Relaxed surfaces of TaGaPt (F-43m)

Miller indices refer to the conventional cell with roughly a = 6.0 Å. A slab's termination, or an adsorbate's site, needn't be the most stable one. Unless it was free, the lattice is the bulk crystal's, which may come from another functional.

A (210) slab (12 Ga, 12 Pt and 12 Ta atoms), relaxed in RPBE:
36
Lattice="6.0947 0 0 0 13.6283 0 0 0 23.077" pbc="T T F"
Ga 0.909 7.29 7.985
Pt 1.465 4.854 8.208
Pt 4.502 11.622 8.267
Ga 6.075 2.814 8.36
Ga 2.988 9.439 8.617
Ta 3.096 2.808 8.836
Ta 6.08 9.67 8.87
Ta 4.748 0.655 9.169
Pt 1.585 0.757 9.456
Pt 4.734 7.607 9.558
Ga 3.139 5.582 10.055
Ta 0.018 5.434 10.172
Ta 2.982 12.239 10.182
Ga 0.143 12.26 10.168
Pt 4.603 3.425 10.839
Pt 1.515 10.158 10.929
Ta 0.061 1.394 11.53
Ga 3.092 1.404 11.484
Ta 3.108 8.145 11.547
Ga 0.044 8.136 11.592
Pt 4.563 13.01 12.148
Pt 1.555 6.115 12.238
Ta 3.065 4.106 12.905
Ga 3.19 10.908 12.909
Ta 6.03 10.929 12.895
Ga 0.092 3.957 13.022
Pt 1.687 1.933 13.519
Pt 4.632 8.782 13.621
Ta 1.701 8.885 13.908
Ta 0.048 6.732 14.241
Ta 3.033 13.498 14.207
Ga 6.035 0.101 14.46
Ga 3.028 6.725 14.717
Pt 1.455 11.546 14.81
Pt 4.512 4.686 14.869
Ga 3.956 2.25 15.092

A (210) slab with C added as an adsorbate (1 C, 12 Ga, 12 Pt and 12 Ta atoms), relaxed in RPBE with the first 22 atoms held:
37
Lattice="6.0947 0 0 0 13.6283 0 0 0 23.077" pbc="T T F"
Ga 0.909 7.29 6.735
Pt 1.465 4.854 6.958
Pt 4.502 11.622 7.017
Ga 6.075 2.814 7.11
Ga 2.988 9.439 7.367
Ta 3.096 2.808 7.586
Ta 6.08 9.67 7.62
Ta 4.748 0.655 7.919
Pt 1.585 0.757 8.206
Pt 4.734 7.607 8.308
Ga 3.139 5.582 8.805
Ta 0.018 5.434 8.922
Ta 2.982 12.239 8.932
Ga 0.143 12.26 8.918
Pt 4.603 3.425 9.589
Pt 1.515 10.158 9.679
Ga 3.092 1.404 10.234
Ta 0.061 1.394 10.28
Ga 0.044 8.136 10.342
Ta 3.108 8.145 10.297
Pt 4.563 13.01 10.898
Pt 1.555 6.115 10.988
Ta 6.019 10.918 11.636
Ga 3.15 10.953 11.631
Ta 3.086 4.101 11.683
Ga 0.095 3.958 11.769
Pt 1.679 1.93 12.257
Pt 4.554 8.82 12.37
Ta 1.798 8.907 12.922
Ta 3.013 13.5 12.949
Ta 6.005 6.683 12.978
Ga 6.018 0.108 13.186
Ga 3.175 6.684 13.64
Pt 1.427 11.55 13.554
Pt 4.511 4.581 13.671
Ga 3.886 2.19 13.926
C 1.32 7.423 14.17

A (210) slab with C added as an adsorbate (1 C, 12 Ga, 12 Pt and 12 Ta atoms), relaxed in RPBE with the first 22 atoms held:
37
Lattice="6.0947 0 0 0 13.6283 0 0 0 23.077" pbc="T T F"
Ga 0.909 7.29 6.735
Pt 1.465 4.854 6.958
Pt 4.502 11.622 7.017
Ga 6.075 2.814 7.11
Ga 2.988 9.439 7.367
Ta 3.096 2.808 7.586
Ta 6.08 9.67 7.62
Ta 4.748 0.655 7.919
Pt 1.585 0.757 8.206
Pt 4.734 7.607 8.308
Ga 3.139 5.582 8.805
Ta 0.018 5.434 8.922
Ta 2.982 12.239 8.932
Ga 0.143 12.26 8.918
Pt 4.603 3.425 9.589
Pt 1.515 10.158 9.679
Ga 3.092 1.404 10.234
Ta 0.061 1.394 10.28
Ga 0.044 8.136 10.342
Ta 3.108 8.145 10.297
Pt 4.563 13.01 10.898
Pt 1.555 6.115 10.988
Ta 3.072 4.122 11.667
Ga 3.191 10.924 11.666
Ta 6.059 11.008 11.675
Ga 0.046 4.004 11.787
Pt 1.633 2.032 12.245
Pt 4.642 8.829 12.347
Ta 1.68 8.909 12.629
Ta 0.022 6.757 12.965
Ta 2.961 13.529 12.967
Ga 6.05 0.164 13.332
Ga 3.016 6.787 13.46
Pt 1.406 11.51 13.643
Pt 4.476 4.758 13.657
Ga 3.761 2.4 13.983
C 4.283 0.526 14.258
